Relaxed crystal structures

HfO2 (P21/c), relaxed in r2SCAN0:
{"group": "P2_1/c", "cell": {"a": 5.102, "b": 5.161, "c": 5.272, "beta": 99.4}, "sites": [["Hf", "4e", 0.2242, 0.0409, 0.2921], ["O", "4e", 0.0511, 0.7425, 0.521], ["O", "4e", 0.4297, 0.1667, 0.6551]]}

CrHf7O16 (P1), relaxed in r2SCAN0:
{"group": "P1", "cell": {"a": 6.805, "b": 7.227, "c": 7.095, "alpha": 89.89, "beta": 116.37, "gamma": 117.14}, "sites": [["Cr", "1a", 0.3284, 0.0468, 0.0138], ["Hf", "1a", 0.7068, 0.4439, 0.4818], ["Hf", "1a", 0.2155, 0.9865, 0.441], ["Hf", "1a", 0.7888, 0.5146, 0.0457], ["Hf", "1a", 0.2929, 0.5487, 0.5141], ["Hf", "1a", 0.7215, 0.9538, 0.9935], ["Hf", "1a", 0.2065, 0.4787, 0.95], ["Hf", "1a", 0.7899, 0.0119, 0.5579], ["O", "1a", 0.5263, 0.6145, 0.8786], ["O", "1a", 0.4656, 0.879, 0.6338], ["O", "1a", 0.9416, 0.1528, 0.8761], ["O", "1a", 0.0265, 0.3679, 0.6062], ["O", "1a", 0.6372, 0.1918, 0.0089], ["O", "1a", 0.3734, 0.3081, 0.5097], ["O", "1a", 0.8726, 0.5048, 0.8079], ["O", "1a", 0.1551, 0.0131, 0.7302], ["O", "1a", 0.5273, 0.1051, 0.3671], ["O", "1a", 0.4535, 0.3586, 0.1257], ["O", "1a", 0.9661, 0.6397, 0.3822], ["O", "1a", 0.0359, 0.8823, 0.1006], ["O", "1a", 0.6368, 0.6905, 0.5014], ["O", "1a", 0.373, 0.8202, 1.0113], ["O", "1a", 0.8802, 0.9991, 0.3203], ["O", "1a", 0.1333, 0.5043, 0.1941]]}

Hf7MoO16 (P1), relaxed in r2SCAN0:
{"group": "P1", "cell": {"a": 6.666, "b": 7.238, "c": 7.238, "alpha": 90.56, "beta": 116.44, "gamma": 116.19}, "sites": [["Mo", "1a", 0.2992, 0.0587, 0.0177], ["Hf", "1a", 0.7068, 0.4427, 0.4846], ["Hf", "1a", 0.21, 0.9868, 0.445], ["Hf", "1a", 0.7916, 0.5147, 0.0537], ["Hf", "1a", 0.2928, 0.5544, 0.5138], ["Hf", "1a", 0.7082, 0.9456, 0.9862], ["Hf", "1a", 0.2074, 0.4868, 0.9462], ["Hf", "1a", 0.7974, 0.012, 0.5571], ["O", "1a", 0.5192, 0.6086, 0.8652], ["O", "1a", 0.4846, 0.8961, 0.6386], ["O", "1a", 0.9902, 0.1367, 0.9004], ["O", "1a", 0.021, 0.3624, 0.6066], ["O", "1a", 0.6445, 0.1927, 0.0245], ["O", "1a", 0.3461, 0.304, 0.4732], ["O", "1a", 0.8419, 0.4656, 0.8033], ["O", "1a", 0.1562, 0.0263, 0.6975], ["O", "1a", 0.5188, 0.1034, 0.3598], ["O", "1a", 0.48, 0.393, 0.1375], ["O", "1a", 0.9805, 0.6369, 0.3938], ["O", "1a", 0.0204, 0.8613, 0.1027], ["O", "1a", 0.6535, 0.6937, 0.5264], ["O", "1a", 0.3421, 0.8075, 0.9743], ["O", "1a", 0.8464, 0.9717, 0.3039], ["O", "1a", 0.1505, 0.5228, 0.1951]]}

Hf7NbO16 (P1), relaxed in r2SCAN0:
{"group": "P1", "cell": {"a": 6.692, "b": 7.257, "c": 7.22, "alpha": 90.6, "beta": 116.07, "gamma": 116.36}, "sites": [["Nb", "1a", 0.2945, 0.0561, 0.0096], ["Hf", "1a", 0.7069, 0.4443, 0.4855], ["Hf", "1a", 0.2099, 0.9875, 0.4415], ["Hf", "1a", 0.7921, 0.5147, 0.0544], ["Hf", "1a", 0.292, 0.5545, 0.5136], ["Hf", "1a", 0.7079, 0.9451, 0.9868], ["Hf", "1a", 0.2072, 0.4857, 0.9462], ["Hf", "1a", 0.7919, 0.0132, 0.5542], ["O", "1a", 0.521, 0.6085, 0.8653], ["O", "1a", 0.4787, 0.8939, 0.6367], ["O", "1a", 0.9797, 0.1355, 0.8935], ["O", "1a", 0.0215, 0.3637, 0.6064], ["O", "1a", 0.6481, 0.1936, 0.0269], ["O", "1a", 0.3501, 0.3055, 0.479], ["O", "1a", 0.8466, 0.472, 0.8044], ["O", "1a", 0.1529, 0.0264, 0.6975], ["O", "1a", 0.5222, 0.1066, 0.3632], ["O", "1a", 0.479, 0.3916, 0.1359], ["O", "1a", 0.9792, 0.638, 0.3937], ["O", "1a", 0.0218, 0.8595, 0.103], ["O", "1a", 0.6515, 0.6952, 0.5234], ["O", "1a", 0.3488, 0.8054, 0.9828], ["O", "1a", 0.8517, 0.9765, 0.3048], ["O", "1a", 0.1477, 0.5188, 0.1952]]}

CrHf7O16 (P1), relaxed in MS2:
{"group": "P1", "cell": {"a": 6.62, "b": 7.207, "c": 7.199, "alpha": 90.8, "beta": 116.36, "gamma": 116.11}, "sites": [["Cr", "1a", 0.3011, 0.0583, 0.0136], ["Hf", "1a", 0.7041, 0.4367, 0.48], ["Hf", "1a", 0.2138, 0.987, 0.4427], ["Hf", "1a", 0.7892, 0.5135, 0.0533], ["Hf", "1a", 0.2942, 0.5565, 0.5141], ["Hf", "1a", 0.7112, 0.9481, 0.9887], ["Hf", "1a", 0.2077, 0.4882, 0.9452], ["Hf", "1a", 0.8012, 0.0117, 0.5615], ["O", "1a", 0.5195, 0.6109, 0.8677], ["O", "1a", 0.4889, 0.899, 0.6408], ["O", "1a", 0.9955, 0.138, 0.9035], ["O", "1a", 0.021, 0.3612, 0.6042], ["O", "1a", 0.6428, 0.1917, 0.0306], ["O", "1a", 0.3426, 0.3028, 0.4713], ["O", "1a", 0.8348, 0.4557, 0.8008], ["O", "1a", 0.1667, 0.0303, 0.7082], ["O", "1a", 0.5162, 0.0988, 0.3538], ["O", "1a", 0.474, 0.384, 0.1335], ["O", "1a", 0.9808, 0.6386, 0.3939], ["O", "1a", 0.0273, 0.8659, 0.0984], ["O", "1a", 0.6566, 0.692, 0.5283], ["O", "1a", 0.3357, 0.8131, 0.9707], ["O", "1a", 0.8464, 0.9653, 0.3056], ["O", "1a", 0.1516, 0.5241, 0.195]]}

Hf7TiO16 (P1), no spin, relaxed in r2SCAN0:
{"group": "P1", "cell": {"a": 6.691, "b": 7.23, "c": 7.173, "alpha": 90.53, "beta": 116.02, "gamma": 116.69}, "sites": [["Ti", "1a", 0.2991, 0.0477, 0.0023], ["Hf", "1a", 0.7043, 0.4418, 0.4823], ["Hf", "1a", 0.2128, 0.9867, 0.4412], ["Hf", "1a", 0.7885, 0.5139, 0.0522], ["Hf", "1a", 0.2924, 0.5546, 0.5138], ["Hf", "1a", 0.7141, 0.9508, 0.9902], ["Hf", "1a", 0.2066, 0.4826, 0.9472], ["Hf", "1a", 0.7923, 0.0142, 0.5577], ["O", "1a", 0.523, 0.6124, 0.8708], ["O", "1a", 0.477, 0.8916, 0.6385], ["O", "1a", 0.9727, 0.1417, 0.891], ["O", "1a", 0.0231, 0.3647, 0.606], ["O", "1a", 0.6449, 0.1929, 0.0283], ["O", "1a", 0.3507, 0.305, 0.4829], ["O", "1a", 0.8466, 0.4735, 0.8038], ["O", "1a", 0.1605, 0.0244, 0.7116], ["O", "1a", 0.5237, 0.1048, 0.3664], ["O", "1a", 0.469, 0.3798, 0.1311], ["O", "1a", 0.9761, 0.6387, 0.3907], ["O", "1a", 0.0327, 0.8725, 0.1011], ["O", "1a", 0.65, 0.6945, 0.5213], ["O", "1a", 0.3469, 0.8134, 0.9816], ["O", "1a", 0.8563, 0.9765, 0.3092], ["O", "1a", 0.1469, 0.5206, 0.1952]]}

NiHf7O16 (P1), no spin, relaxed in r2SCAN0:
{"group": "P1", "cell": {"a": 6.778, "b": 7.259, "c": 7.046, "alpha": 89.68, "beta": 116.39, "gamma": 117.42}, "sites": [["Ni", "1a", 0.3452, 0.0534, 0.0411], ["Hf", "1a", 0.7071, 0.4437, 0.4801], ["Hf", "1a", 0.2197, 0.9878, 0.4499], ["Hf", "1a", 0.7856, 0.5146, 0.0459], ["Hf", "1a", 0.2964, 0.5499, 0.5148], ["Hf", "1a", 0.7203, 0.9548, 0.9957], ["Hf", "1a", 0.205, 0.4823, 0.95], ["Hf", "1a", 0.8055, 0.0118, 0.5689], ["O", "1a", 0.5301, 0.6185, 0.8815], ["O", "1a", 0.472, 0.8806, 0.6328], ["O", "1a", 0.9366, 0.1598, 0.8797], ["O", "1a", 0.0259, 0.3692, 0.6054], ["O", "1a", 0.6349, 0.1906, 0.0253], ["O", "1a", 0.3734, 0.3078, 0.5071], ["O", "1a", 0.8647, 0.4997, 0.8068], ["O", "1a", 0.1612, 0.0183, 0.7363], ["O", "1a", 0.5269, 0.1016, 0.357], ["O", "1a", 0.4482, 0.3569, 0.123], ["O", "1a", 0.9664, 0.6428, 0.3815], ["O", "1a", 0.0467, 0.8905, 0.1013], ["O", "1a", 0.6374, 0.6887, 0.4991], ["O", "1a", 0.3661, 0.8173, 0.9992], ["O", "1a", 0.883, 0.9962, 0.3229], ["O", "1a", 0.1283, 0.5029, 0.1939]]}

Hf7WO16 (P1), relaxed in r2SCAN0:
{"group": "P1", "cell": {"a": 6.668, "b": 7.239, "c": 7.24, "alpha": 90.54, "beta": 116.44, "gamma": 116.18}, "sites": [["W", "1a", 0.2985, 0.0588, 0.0185], ["Hf", "1a", 0.7072, 0.4433, 0.485], ["Hf", "1a", 0.2097, 0.9872, 0.4452], ["Hf", "1a", 0.7917, 0.5147, 0.0538], ["Hf", "1a", 0.2928, 0.5545, 0.5137], ["Hf", "1a", 0.708, 0.9454, 0.9858], ["Hf", "1a", 0.2075, 0.4871, 0.9461], ["Hf", "1a", 0.7975, 0.012, 0.557], ["O", "1a", 0.5193, 0.6088, 0.8652], ["O", "1a", 0.4844, 0.8962, 0.6383], ["O", "1a", 0.9897, 0.1369, 0.9004], ["O", "1a", 0.021, 0.3624, 0.6067], ["O", "1a", 0.6437, 0.1924, 0.024], ["O", "1a", 0.3469, 0.3045, 0.4737], ["O", "1a", 0.8421, 0.466, 0.8034], ["O", "1a", 0.1562, 0.0266, 0.6969], ["O", "1a", 0.5187, 0.1031, 0.3588], ["O", "1a", 0.4803, 0.3938, 0.1383], ["O", "1a", 0.9805, 0.637, 0.3938], ["O", "1a", 0.0203, 0.8608, 0.1028], ["O", "1a", 0.6534, 0.694, 0.5262], ["O", "1a", 0.3419, 0.8072, 0.9747], ["O", "1a", 0.8467, 0.9724, 0.3036], ["O", "1a", 0.1501, 0.5225, 0.1951]]}

Hf7VO16 (P1), relaxed in r2SCAN0:
{"group": "P1", "cell": {"a": 6.779, "b": 7.252, "c": 7.11, "alpha": 90.04, "beta": 115.95, "gamma": 117.33}, "sites": [["V", "1a", 0.3197, 0.044, 0.0037], ["Hf", "1a", 0.7044, 0.4435, 0.4828], ["Hf", "1a", 0.2132, 0.9841, 0.4376], ["Hf", "1a", 0.7887, 0.5136, 0.0499], ["Hf", "1a", 0.2921, 0.5496, 0.5144], ["Hf", "1a", 0.7188, 0.9483, 0.9937], ["Hf", "1a", 0.2066, 0.4779, 0.9498], ["Hf", "1a", 0.7856, 0.0135, 0.5568], ["O", "1a", 0.5269, 0.6115, 0.8737], ["O", "1a", 0.4663, 0.8821, 0.6349], ["O", "1a", 0.9459, 0.1471, 0.8794], ["O", "1a", 0.0243, 0.3648, 0.6062], ["O", "1a", 0.6429, 0.1896, 0.0245], ["O", "1a", 0.3636, 0.3047, 0.501], ["O", "1a", 0.8613, 0.4909, 0.8069], ["O", "1a", 0.1566, 0.0145, 0.7284], ["O", "1a", 0.526, 0.105, 0.3681], ["O", "1a", 0.4608, 0.3692, 0.1282], ["O", "1a", 0.97, 0.639, 0.387], ["O", "1a", 0.036, 0.876, 0.1016], ["O", "1a", 0.6423, 0.6928, 0.5109], ["O", "1a", 0.3665, 0.8116, 1.0017], ["O", "1a", 0.8734, 0.9895, 0.3184], ["O", "1a", 0.1365, 0.5076, 0.1953]]}

Hf7ZrO16 (P1), relaxed in r2SCAN0:
{"group": "P1", "cell": {"a": 6.716, "b": 7.262, "c": 7.265, "alpha": 90.67, "beta": 116.39, "gamma": 116.4}, "sites": [["Zr", "1a", 0.2912, 0.0538, 0.0127], ["Hf", "1a", 0.7079, 0.4459, 0.4869], ["Hf", "1a", 0.2077, 0.9865, 0.4455], ["Hf", "1a", 0.7923, 0.5136, 0.0547], ["Hf", "1a", 0.2921, 0.5544, 0.5137], ["Hf", "1a", 0.7076, 0.9453, 0.9864], ["Hf", "1a", 0.2074, 0.4859, 0.9456], ["Hf", "1a", 0.7916, 0.0136, 0.554], ["O", "1a", 0.5211, 0.6059, 0.8636], ["O", "1a", 0.4781, 0.8932, 0.6361], ["O", "1a", 0.9775, 0.1363, 0.8929], ["O", "1a", 0.0213, 0.3641, 0.6066], ["O", "1a", 0.6565, 0.1965, 0.0296], ["O", "1a", 0.3441, 0.3039, 0.4697], ["O", "1a", 0.845, 0.4712, 0.8042], ["O", "1a", 0.1553, 0.0306, 0.6953], ["O", "1a", 0.5218, 0.1069, 0.3658], ["O", "1a", 0.4796, 0.3947, 0.1366], ["O", "1a", 0.9787, 0.636, 0.3938], ["O", "1a", 0.0201, 0.8635, 0.1072], ["O", "1a", 0.6559, 0.6966, 0.5305], ["O", "1a", 0.345, 0.8035, 0.9698], ["O", "1a", 0.844, 0.9704, 0.3037], ["O", "1a", 0.156, 0.5306, 0.1964]]}

Hf7TaO16 (P1), relaxed in r2SCAN0:
{"group": "P1", "cell": {"a": 6.688, "b": 7.258, "c": 7.21, "alpha": 90.59, "beta": 116.04, "gamma": 116.31}, "sites": [["Ta", "1a", 0.2946, 0.0573, 0.0125], ["Hf", "1a", 0.707, 0.4447, 0.4855], ["Hf", "1a", 0.2096, 0.9882, 0.4411], ["Hf", "1a", 0.7916, 0.5146, 0.0544], ["Hf", "1a", 0.2921, 0.5549, 0.5136], ["Hf", "1a", 0.7069, 0.9455, 0.9862], ["Hf", "1a", 0.2071, 0.4867, 0.946], ["Hf", "1a", 0.7927, 0.0133, 0.5545], ["O", "1a", 0.5207, 0.6093, 0.8654], ["O", "1a", 0.479, 0.8947, 0.6363], ["O", "1a", 0.9801, 0.1354, 0.894], ["O", "1a", 0.0212, 0.3635, 0.6061], ["O", "1a", 0.6469, 0.1934, 0.0277], ["O", "1a", 0.3512, 0.3063, 0.4801], ["O", "1a", 0.8462, 0.4714, 0.8042], ["O", "1a", 0.153, 0.0262, 0.6981], ["O", "1a", 0.522, 0.1062, 0.361], ["O", "1a", 0.4788, 0.3919, 0.136], ["O", "1a", 0.9792, 0.6386, 0.3939], ["O", "1a", 0.0208, 0.8572, 0.101], ["O", "1a", 0.6511, 0.6953, 0.5228], ["O", "1a", 0.3478, 0.8058, 0.9832], ["O", "1a", 0.8523, 0.9771, 0.3045], ["O", "1a", 0.1468, 0.518, 0.1951]]}

MnHf7O16 (P1), relaxed in r2SCAN0:
{"group": "P1", "cell": {"a": 6.771, "b": 7.263, "c": 7.073, "alpha": 89.85, "beta": 116.25, "gamma": 117.31}, "sites": [["Mn", "1a", 0.3343, 0.0481, 0.0339], ["Hf", "1a", 0.7023, 0.4429, 0.4826], ["Hf", "1a", 0.2127, 0.9865, 0.4508], ["Hf", "1a", 0.7838, 0.5139, 0.0491], ["Hf", "1a", 0.2908, 0.55, 0.5153], ["Hf", "1a", 0.7168, 0.9512, 0.9951], ["Hf", "1a", 0.202, 0.4789, 0.9501], ["Hf", "1a", 0.7962, 0.0114, 0.5665], ["O", "1a", 0.525, 0.6147, 0.8788], ["O", "1a", 0.4673, 0.8813, 0.6357], ["O", "1a", 0.9384, 0.1549, 0.8821], ["O", "1a", 0.0211, 0.3666, 0.6062], ["O", "1a", 0.6362, 0.19, 0.0266], ["O", "1a", 0.3637, 0.3058, 0.5026], ["O", "1a", 0.8583, 0.4939, 0.8077], ["O", "1a", 0.1551, 0.0171, 0.7324], ["O", "1a", 0.5219, 0.1015, 0.3615], ["O", "1a", 0.451, 0.3626, 0.1266], ["O", "1a", 0.9651, 0.6402, 0.3855], ["O", "1a", 0.0383, 0.8843, 0.1024], ["O", "1a", 0.6365, 0.6895, 0.5067], ["O", "1a", 0.3604, 0.8138, 0.9985], ["O", "1a", 0.8723, 0.9906, 0.3206], ["O", "1a", 0.1305, 0.5074, 0.1953]]}

ZrO2 (P21/c), no spin, relaxed in r2SCAN0:
{"group": "P2_1/c", "cell": {"a": 5.133, "b": 5.194, "c": 5.301, "beta": 99.35}, "sites": [["Zr", "4e", 0.2244, 0.0411, 0.2908], ["O", "4e", 0.0495, 0.7429, 0.5218], ["O", "4e", 0.431, 0.1679, 0.6542]]}
